Relaxed surfaces of FeFW4N70 (P1)

Miller indices refer to the conventional cell with roughly a = 9.2 Å, b = 18.7 Å, c = 7.2 Å, alpha = 90.0°, beta = 90.0°, gamma = 120.0°. A slab's termination, or an adsorbate's site, needn't be the most stable one. Unless it was free, the lattice is the bulk crystal's, which may come from another functional.

A (101) slab (2 F, 2 Fe, 140 N and 8 W atoms), relaxed in r2SCAN+rVV10 with the first 77 atoms held:
152
Lattice="11.7661 0 0 4.4814 17.4133 0 0 0 29.3123" pbc="T T F"
Fe 10.645 1.828 11.605
N 12.625 9.124 12.539
N 0.568 1.73 12.571
N 11.533 11.76 12.62
N 10.999 12.844 12.616
N 10.451 13.835 12.595
N 4.655 0.507 12.745
N 2.286 5.096 12.735
N 8.527 10.271 12.664
N 3.457 3.071 12.775
N 2.881 4.137 12.77
W 13.302 10.949 12.831
W 5.231 2.349 12.995
N 4.783 7.183 13.04
N 9.446 2.565 13.075
N 3.449 10.369 13.078
N 13.031 15.723 13.102
N 8.344 2.198 13.168
N 12.212 8.182 13.167
N 7.262 1.778 13.3
N 8.752 16.901 13.269
N 13.929 12.753 13.407
N 1.155 1.269 13.474
N 5.858 4.176 13.459
N 4.453 10.883 13.5
N 9.169 9.987 13.559
N 11.817 7.263 13.703
N 8.368 15.925 13.694
N 3.859 7.403 13.788
N 5.434 11.321 13.876
N 5.226 14.906 13.856
N 12.151 16.028 13.864
N 8.93 6.187 13.968
N 1.82 0.848 14.326
N 14.141 13.344 14.434
N 6.141 4.779 14.463
N 3.026 7.598 14.529
N 9.893 9.692 14.475
N 11.336 16.281 14.615
N 8.154 12.659 14.689
N 13.083 10.551 14.795
N 5.363 15.522 14.811
N 11.928 3.983 14.865
N 9.056 6.836 14.897
N 5.149 2.013 14.95
N 9.603 0.31 15.357
F 3.524 4.792 15.447
N 6.422 5.386 15.381
N 14.344 13.956 15.371
N 5.784 8.735 15.536
N 7.344 12.856 15.457
N 11.129 4.185 15.643
N 11.221 13.012 15.556
N 13.827 10.237 15.687
N 10.575 0.719 15.791
N 5.89 1.583 15.803
N 6.761 9.233 15.842
N 5.493 16.127 15.839
N 9.174 7.464 15.917
N 10.781 12.11 16.081
N 11.568 1.23 16.247
N 7.762 9.808 16.182
N 6.451 13.087 16.233
N 10.237 4.427 16.423
W 9.696 9.346 16.436
W 1.711 0.583 16.523
N 6.543 1.202 16.649
N 2.422 2.206 16.645
N 12.604 6.546 16.613
N 12.048 7.534 16.644
N 2.717 9.929 16.566
N 8.937 14.996 16.633
N 8.426 16.008 16.611
N 7.971 17.127 16.612
N 11.505 8.609 16.686
N 10.318 11.179 16.696
Fe 3.345 3.757 16.898
N 3.984 8.079 7.331
N 4.654 7.915 8.235
N 14.486 13.664 8.265
N 4.993 4.273 8.661
N 13.886 14.432 8.85
N 5.401 7.752 9.17
N 3.623 10.616 9.376
N 13.189 15.239 9.43
N 7.433 2.029 9.548
N 4.87 4.903 9.601
N 6.863 10.913 10.047
N 2.836 10.88 10.147
N 9.639 15.843 10.079
N 13.035 6.82 10.237
N 6.654 2.232 10.344
F 10.827 3.006 10.307
N 2.254 7.299 10.547
N 10.621 16.222 10.505
N 4.714 5.53 10.623
N 6.37 10.101 10.661
N 3.267 7.854 10.896
N 13.73 11.186 10.928
N 11.63 16.705 10.965
N 5.777 2.485 11.14
W 5.203 7.428 11.131
N 9.795 0.251 11.158
N 8.101 4.651 11.197
W 13.509 16.101 11.231
N 7.566 5.65 11.263
N 7.045 6.735 11.35
N 4.578 13.01 11.305
N 3.945 13.955 11.319
N 5.841 9.262 11.36
N 15.102 14.987 11.378
N 4.989 3.712 17.802
N 5.321 11.023 17.848
N 4.238 13.651 17.936
N 9.112 2.385 18.033
N 7.893 4.937 18.002
N 15.496 14.743 18.001
N 14.967 15.746 18.042
N 7.326 6.002 18.056
N 6.74 6.971 18.088
W 6.016 12.839 18.14
W 9.68 4.226 18.288
N 2.095 4.507 18.348
N 9.263 9.138 18.338
N 1.255 0.233 18.399
N 7.931 12.288 18.376
N 12.767 4.136 18.459
N 4.838 10.157 18.545
N 11.687 3.707 18.617
N 8.728 1.42 18.663
N 5.517 3.18 18.742
N 10.246 6.089 18.774
N 8.937 12.818 18.783
N 6.627 14.651 18.752
N 8.362 9.337 19.117
N 9.915 13.272 19.145
N 8.361 0.496 19.199
N 0.451 0.624 19.204
N 4.383 9.318 19.155
N 6.083 2.718 19.623
N 10.336 6.701 19.813
N 6.578 15.227 19.812
N 7.55 9.498 19.893
N 11.466 0.945 19.996
N 5.771 12.431 20.088
N 9.527 3.899 20.219
N 10.432 7.32 20.762
N 6.551 15.808 20.79
N 6.511 12.211 21.017
N 10.186 3.604 21.188
N 7.171 11.993 21.917
N 10.761 3.334 22.128

A (101) slab (2 F, 2 Fe, 140 N and 8 W atoms), relaxed in r2SCAN+rVV10 with the first 77 atoms held:
152
Lattice="11.7661 0 0 4.4814 17.4133 0 0 0 29.4046" pbc="T T F"
Fe 10.645 1.828 11.697
N 12.625 9.124 12.632
N 0.568 1.73 12.664
N 11.533 11.76 12.712
N 10.999 12.844 12.708
N 10.451 13.835 12.687
N 4.655 0.507 12.837
N 2.286 5.096 12.827
N 8.527 10.271 12.756
N 3.457 3.071 12.867
N 2.881 4.137 12.862
W 13.302 10.949 12.923
W 5.231 2.349 13.087
N 4.783 7.183 13.133
N 9.446 2.565 13.167
N 3.449 10.369 13.17
N 13.031 15.723 13.195
N 8.344 2.198 13.26
N 12.212 8.182 13.259
N 7.262 1.778 13.392
N 8.752 16.901 13.361
N 13.929 12.753 13.499
N 1.155 1.269 13.566
N 5.858 4.176 13.552
N 4.453 10.883 13.592
N 9.169 9.987 13.652
N 11.817 7.263 13.795
N 8.368 15.925 13.787
N 3.859 7.403 13.88
N 5.226 14.906 13.948
N 5.434 11.321 13.969
N 12.151 16.028 13.956
N 8.93 6.187 14.061
N 1.82 0.848 14.418
N 14.141 13.344 14.526
N 6.141 4.779 14.555
N 3.026 7.598 14.621
N 9.893 9.692 14.567
N 11.336 16.281 14.707
N 8.154 12.659 14.781
N 13.083 10.551 14.887
N 5.363 15.522 14.903
N 5.149 2.013 15.043
N 11.928 3.983 14.957
N 9.056 6.836 14.989
N 9.603 0.31 15.449
F 3.524 4.792 15.539
N 6.422 5.386 15.473
N 7.344 12.856 15.549
N 14.344 13.956 15.463
N 5.784 8.735 15.629
N 11.221 13.012 15.649
N 11.129 4.185 15.735
N 13.827 10.237 15.78
N 10.575 0.719 15.883
N 5.89 1.583 15.895
N 6.761 9.233 15.935
N 5.493 16.127 15.932
N 9.174 7.464 16.009
N 10.781 12.11 16.173
N 11.568 1.23 16.34
N 7.762 9.808 16.274
N 6.451 13.087 16.325
N 10.237 4.427 16.515
W 9.696 9.346 16.529
W 1.711 0.583 16.615
N 6.543 1.202 16.741
N 2.422 2.206 16.737
N 12.604 6.546 16.705
N 12.048 7.534 16.736
N 2.717 9.929 16.658
N 8.937 14.996 16.726
N 8.426 16.008 16.703
N 7.971 17.127 16.704
N 11.505 8.609 16.778
N 10.318 11.179 16.789
Fe 3.345 3.757 16.991
N 3.996 8.011 7.383
N 12 16.462 7.554
N 4.648 7.876 8.303
N 12.764 16.33 8.391
N 12.776 12.865 8.673
N 4.996 4.262 8.763
N 13.608 16.201 9.239
N 5.38 7.746 9.257
N 3.549 10.569 9.397
N 12.736 13.49 9.636
N 7.426 1.983 9.653
N 4.868 4.896 9.7
N 6.813 10.948 10.143
N 2.797 10.817 10.208
N 13.017 6.807 10.35
N 6.65 2.209 10.444
F 10.787 2.962 10.354
N 9.55 15.754 10.42
N 4.706 5.527 10.719
N 2.237 7.288 10.652
N 6.334 10.122 10.749
N 12.671 14.109 10.661
N 10.562 16.176 10.729
N 3.251 7.845 10.994
N 13.73 11.11 11.03
N 11.594 16.699 11.076
N 5.777 2.483 11.24
W 5.189 7.433 11.212
N 8.078 4.652 11.285
N 7.55 5.655 11.349
N 4.444 12.98 11.298
N 3.921 13.99 11.336
W 13.515 16.081 11.273
N 7.036 6.743 11.435
N 5.818 9.267 11.439
N 15.216 15.092 11.403
N 9.78 0.255 11.486
N 5.313 11.033 17.937
N 4.237 13.672 18.027
N 15.489 14.76 18.105
N 9.206 2.402 18.182
N 7.928 4.872 18.182
N 7.401 5.963 18.21
N 6.845 6.95 18.22
W 6.008 12.848 18.224
N 14.956 15.76 18.161
W 9.771 4.25 18.395
N 9.262 9.144 18.437
N 1.263 0.242 18.504
N 7.922 12.295 18.471
N 11.825 3.821 18.647
N 1.172 4.166 18.595
N 2.306 4.448 18.568
N 4.843 10.154 18.624
N 8.751 1.488 18.839
N 6.63 14.661 18.84
N 10.252 6.13 18.864
N 8.923 12.824 18.887
N 4.401 9.301 19.223
N 8.36 9.355 19.211
N 0.469 0.672 19.296
N 9.898 13.28 19.258
N 8.319 0.611 19.405
N 10.315 6.754 19.899
N 6.577 15.232 19.902
N 7.546 9.524 19.983
N 11.493 1.035 20.079
N 5.759 12.445 20.177
N 9.73 3.912 20.342
N 10.39 7.379 20.844
N 6.547 15.81 20.882
N 6.504 12.233 21.103
N 10.499 3.719 21.255
N 7.171 12.022 22
N 11.182 3.534 22.142
